Relaxed surfaces of SrCa3Ti4O12 (Pm)

Miller indices refer to the conventional cell with roughly a = 5.5 Å, b = 7.8 Å, c = 5.5 Å, beta = 90.1°. A slab's termination, or an adsorbate's site, needn't be the most stable one. Unless it was free, the lattice is the bulk crystal's, which may come from another functional.

A (001) slab (6 Ca, 24 O, 2 Sr and 8 Ti atoms), relaxed in r2SCAN with the first 16 atoms held:
40
Lattice="5.4206 0 0 0 7.6787 0 0 0 25.9789" pbc="T T F"
Sr 0.011 0 11.512
O 3.125 3.839 11.474
Ti 2.778 1.935 11.621
Ti 2.778 5.743 11.621
O 2.452 0 11.742
Ca 0.076 3.839 11.849
O 4.237 1.741 12.817
O 4.237 5.938 12.817
O 1.541 2.235 13.162
O 1.541 5.444 13.162
Ca 2.79 0 14.159
O 5.061 3.839 14.304
O 0.402 0 14.35
Ti 0.059 1.946 14.383
Ti 0.059 5.732 14.383
Ca 2.728 3.839 14.526
O 1.745 1.999 7.987
O 1.745 5.679 7.987
O 5.088 3.839 8.64
O 0.015 0 8.789
Ca 2.811 0 8.758
Ti 0.264 1.985 8.907
Ti 0.264 5.694 8.907
Ca 2.841 3.839 9.063
O 3.761 1.717 10.023
O 3.761 5.961 10.023
O 1.069 2.178 10.538
O 1.069 5.501 10.538
O 3.77 1.665 15.451
O 3.77 6.013 15.451
O 1.015 2.12 15.998
O 1.015 5.559 15.998
Ti 2.89 1.882 17.033
O 2.743 3.839 16.981
Ti 2.89 5.797 17.033
Sr 5.419 0 17.065
Ca 5.323 3.839 17.175
O 2.412 0 17.307
O 4.295 1.959 18.08
O 4.295 5.72 18.08

A (010) slab (6 Ca, 24 O, 2 Sr and 8 Ti atoms), relaxed in r2SCAN with the first 14 atoms held:
40
Lattice="5.4206 0 0 0.0121 5.4619 0 0 0 29.1253" pbc="T T F"
Ti 2.778 0.122 11.811
Ti 0.059 2.884 11.8
O 4.237 1.317 12.006
O 3.871 4.003 12.114
Sr 0.011 0.013 13.747
O 2.452 0.242 13.747
Ca 2.79 2.659 13.747
O 0.402 2.851 13.747
O 3.871 4.003 15.379
O 4.237 1.317 15.488
Ti 2.778 0.122 15.682
Ti 0.059 2.884 15.693
O 1.541 1.662 15.981
O 1.171 4.413 15.951
O 3.945 4.029 7.718
O 4.247 1.297 7.787
Ti 2.836 0.206 8.094
Ti 5.356 2.959 8.09
O 1.514 1.53 8.27
O 1.263 4.264 8.255
Ca 0.115 0.311 9.762
Ca 2.66 3.011 9.766
O 5.026 2.809 9.891
O 3.164 5.453 9.895
O 1.532 1.653 11.487
O 1.171 4.401 11.511
Ca 2.74 3.024 17.513
Ca 0.054 0.336 17.57
O 5.086 2.821 17.582
O 3.126 5.432 17.582
O 1.624 1.728 19.21
O 1.166 4.468 19.306
Ti 2.715 0.071 19.526
Ti 5.416 2.813 19.539
O 4.326 1.27 19.655
O 3.87 3.983 19.781
Ca 2.616 2.609 21.118
O 2.531 0.294 21.417
O 0.354 2.84 21.418
Sr 0.04 5.444 21.377

A (021) slab (12 Ca, 48 O, 4 Sr and 16 Ti atoms), relaxed in r2SCAN with the first 28 atoms held:
80
Lattice="5.4206 0 0 0.0242 13.3527 0 0 0 27.7585" pbc="T T F"
O 2.452 0.198 11.647
Ti 0.071 10.124 11.617
Ca 0.088 6.962 11.709
O 3.883 11.22 12.004
O 1.171 4.878 12.242
O 3.871 4.213 12.474
O 1.183 11.227 12.708
Ca 2.79 2.176 13.037
O 0.402 2.332 13.147
Ti 2.79 5.681 13.135
O 5.073 8.971 13.12
Ca 2.74 9.152 13.248
Ti 2.802 12.339 13.161
O 4.237 0.077 13.69
O 1.553 7.114 13.776
O 4.249 6.547 13.982
O 1.541 0.075 14.292
O 3.149 11.124 14.634
Sr 0.023 4.479 14.656
Ti 0.071 7.947 14.715
Ti 0.059 1.24 14.758
O 2.464 4.667 14.788
Ca 0.1 11.431 14.85
O 3.871 2.336 15.145
O 1.183 9.347 15.383
O 3.883 8.682 15.615
O 1.171 2.342 15.849
Ca 2.802 6.644 16.178
O 5.309 11.431 7.255
O 0.457 4.664 7.461
Sr 0.021 9.23 8.204
O 3.164 2.522 8.523
Ca 0.032 2.707 8.499
O 3.99 6.984 8.613
O 2.456 9.292 8.641
Ti 5.373 12.505 8.587
Ti 5.398 5.788 8.673
O 1.063 0.605 8.889
O 3.747 13.078 9.234
O 1.33 6.74 9.489
Ti 2.724 1.36 9.741
Ti 2.826 8.004 9.825
O 4.984 4.588 9.997
O 0.402 11.319 9.966
Ca 2.719 11.109 10.082
Ca 2.684 4.663 10.248
O 4.364 8.993 10.485
O 1.479 2.675 10.615
O 4.226 2.112 10.875
O 1.598 9.037 11.165
O 3.169 6.644 11.496
Sr 0.008 0.087 11.552
Ti 0.011 3.414 11.596
Ti 2.791 3.493 16.234
Ti 2.749 10.192 16.226
Ca 2.745 0.206 16.268
O 5.051 0.152 16.287
O 0.422 6.829 16.316
O 4.256 4.497 16.825
O 1.57 11.586 16.883
O 4.212 11.003 17.174
O 1.627 4.535 17.436
O 3.128 2.19 17.824
Ca 0.027 2.436 17.798
Sr 5.365 8.891 17.81
O 2.408 9.013 17.872
Ti 0.113 5.551 18.095
Ti 0.048 12.272 18.073
O 3.923 6.696 18.422
O 1.057 0.504 18.633
O 3.848 12.995 19.024
O 1.151 6.746 19.206
Ti 2.685 7.788 19.221
Ti 2.679 1.099 19.253
O 5.148 4.273 19.272
Ca 2.796 10.913 19.341
O 0.511 11.061 19.255
Ca 2.882 4.261 19.423
O 3.258 8.936 20.377
O 2.624 2.313 20.477

A (100) slab (6 Ca, 24 O, 2 Sr and 8 Ti atoms), relaxed in r2SCAN with the first 16 atoms held:
40
Lattice="5.462 0 0 0 7.6787 0 0 0 25.869" pbc="T T F"
O 0.248 0 11.338
Ca 3.032 3.839 11.608
Ca 2.666 0 11.67
Ti 0.128 1.935 11.664
Ti 0.128 5.743 11.664
O 5.443 3.839 12.011
O 4.011 1.632 12.748
O 4.011 6.047 12.748
O 1.327 1.741 13.121
O 1.327 5.938 13.121
O 2.815 3.839 13.941
Sr 0.025 0 14.319
Ti 2.896 1.946 14.36
Ca 0.362 3.839 14.382
Ti 2.896 5.732 14.36
O 2.864 0 14.703
O 1.239 1.987 7.961
O 1.239 5.692 7.961
O 3.19 3.839 8.579
Ca 0.06 3.839 8.826
Sr 0.058 0 8.858
O 2.963 0 9.013
Ti 2.67 1.999 8.97
Ti 2.67 5.68 8.97
O 4.553 2.1 10.061
O 4.553 5.578 10.061
O 1.811 2.184 10.567
O 1.811 5.495 10.567
O 4.543 2.187 15.429
O 4.543 5.492 15.429
O 1.781 2.136 15.917
O 1.781 5.543 15.917
Ca 2.67 0 17
O 0.322 0 17.069
Ti 5.341 1.976 17.062
Ti 5.341 5.703 17.062
Ca 2.717 3.839 17.207
O 0.347 3.839 17.498
O 3.844 1.858 17.956
O 3.844 5.82 17.956

A (12-1) slab (12 Ca, 48 O, 4 Sr and 16 Ti atoms), relaxed in r2SCAN with the first 32 atoms held:
80
Lattice="7.7037 0 0 0.0584 10.8648 0 0 0 25.9063" pbc="T T F"
O 3.954 5.483 11.179
Ca 0.301 2.85 11.499
Ca 4.069 2.855 11.494
Ti 2.045 0.035 11.62
Ti 5.909 0.066 11.605
O 0.073 0.454 11.583
Ti 5.926 5.446 11.598
Ti 2.086 5.46 11.567
Sr 3.898 8.147 11.635
O 3.98 10.627 11.618
Ca 7.734 8.073 11.708
O 0.099 5.448 11.87
O 2.265 3.904 12.715
O 5.782 7.037 12.744
O 1.745 9.355 12.735
O 5.557 1.574 12.774
O 5.567 4.329 13.142
O 2.305 6.648 13.132
O 2.185 1.133 13.214
O 6.146 9.782 13.16
O 0.073 2.764 13.895
Ca 0.188 0.136 14.21
Ca 4.124 0.131 14.216
Ti 2.045 2.727 14.314
Ti 5.909 2.741 14.283
O 0.099 7.908 14.334
Ti 2.086 8.212 14.321
Ti 5.926 8.181 14.336
O 3.954 8.6 14.299
Ca 3.853 5.355 14.424
Sr 7.721 5.428 14.351
O 3.922 2.729 14.587
O 2.237 1.121 7.931
O 5.759 9.804 7.905
O 6.007 4.467 7.954
O 2.145 6.448 7.961
O 0.137 8.161 8.561
Sr 0.057 0.052 8.767
O 0.111 2.583 8.834
Ca 0.155 5.548 8.814
Ca 4.069 5.505 8.839
Ti 2.126 2.544 8.946
Ti 5.95 3.009 8.948
O 3.949 3.101 8.921
Ti 2.018 7.918 8.931
Ti 5.95 8.395 8.934
O 3.984 8.12 9.009
Ca 3.952 10.767 8.994
O 5.639 1.124 9.947
O 1.762 4.377 10.019
O 6.089 6.538 9.972
O 1.989 9.827 9.968
O 1.777 7.11 10.546
O 6.149 9.29 10.523
O 2.243 1.705 10.568
O 6.079 3.786 10.595
O 6.08 1.1 15.349
O 1.937 4.373 15.413
O 5.579 6.574 15.38
O 1.795 9.813 15.366
O 1.752 1.687 15.928
O 6.098 3.828 15.912
O 2.228 7.128 15.911
O 6.032 9.226 15.98
O 3.921 0.025 16.837
Ca 4.02 8.298 16.905
Ti 5.906 0.22 16.951
Ti 1.958 5.25 17.021
O 0.105 5.764 17.033
Ti 5.812 5.773 17.013
Ca 0.188 8.186 16.998
Ti 2.017 10.643 16.952
Ca 0.023 2.641 17.135
Sr 3.878 2.734 17.113
O 3.95 5.294 17.149
O 0.077 0.006 17.291
O 2.135 9.187 17.933
O 5.827 1.63 18.015
O 1.791 3.836 18.045
O 5.799 7.224 17.972

A (010) slab (12 Ca, 48 O, 4 Sr and 16 Ti atoms), relaxed in r2SCAN:
80
Lattice="5.462 0 0 -0.024 10.8412 0 0 0 30.7574" pbc="T T F"
O 0.261 8.394 7.608
O 2.795 10.454 7.605
Sr 0.079 10.761 7.706
Ca 2.69 8.221 8.009
O 4.185 1.498 9.151
Ti 2.906 0.127 9.348
O 1.409 6.568 9.277
O 4.007 6.827 9.25
Ti 0.117 7.968 9.348
O 1.323 1.238 9.352
O 4.321 9.573 9.719
Ti 2.859 5.412 9.842
O 1.603 9.299 9.812
Ti 0.124 2.671 9.854
O 1.551 3.936 10.015
O 4.284 4.124 9.993
Ca 3.023 8.285 11.427
Ca 0.31 10.616 11.358
O 2.828 0.364 11.485
O 5.43 2.17 11.547
Ca 0.26 5.382 11.538
O 2.791 5.901 11.544
O 5.436 7.716 11.51
Ca 2.973 2.714 11.595
O 1.604 3.939 13.089
O 4.36 4.224 13.122
O 1.624 9.336 13.112
O 4.375 9.662 13.134
Ti 2.863 0.002 13.298
Ti 0.088 8.061 13.321
Ti 0.1 2.688 13.545
Ti 2.836 5.368 13.544
O 1.372 1.248 13.66
O 1.326 6.63 13.681
O 4.015 1.552 13.764
O 4.03 6.942 13.764
Sr 0.006 0.013 15.323
Ca 2.643 8.048 15.316
Ca 2.655 2.628 15.441
O 0.231 3.006 15.362
O 2.841 4.994 15.362
Sr -0.006 5.433 15.435
O 0.219 8.427 15.396
O 2.829 10.415 15.395
O 4.042 1.521 16.994
O 4.003 6.972 16.994
O 1.338 1.209 17.076
O 1.36 6.669 17.097
Ti 0.088 8.109 17.212
Ti 2.824 10.789 17.213
Ti 0.1 2.64 17.437
Ti 2.851 5.422 17.459
O 1.636 3.915 17.646
O 4.387 4.242 17.624
O 4.348 9.644 17.635
O 1.592 9.36 17.669
O 2.803 0.48 19.213
O 5.448 2.296 19.248
O 5.418 7.591 19.21
Ca 2.961 8.134 19.163
Ca 0.248 10.802 19.219
Ca 3.035 2.865 19.33
O 2.816 5.785 19.272
Ca 0.322 5.195 19.4
O 1.539 9.356 20.742
O 4.272 9.544 20.764
O 1.615 3.878 20.946
Ti 0.112 8.091 20.903
Ti 2.847 10.833 20.915
O 4.333 4.153 21.038
Ti 0.129 2.547 21.409
Ti 2.894 5.547 21.41
O 1.311 6.658 21.406
O 1.421 1.147 21.48
O 4.019 1.407 21.507
O 4.173 6.918 21.606
Ca 2.702 2.8 22.748
O 0.273 2.974 23.15
Sr 0.091 5.34 23.051
O 2.807 5.034 23.152
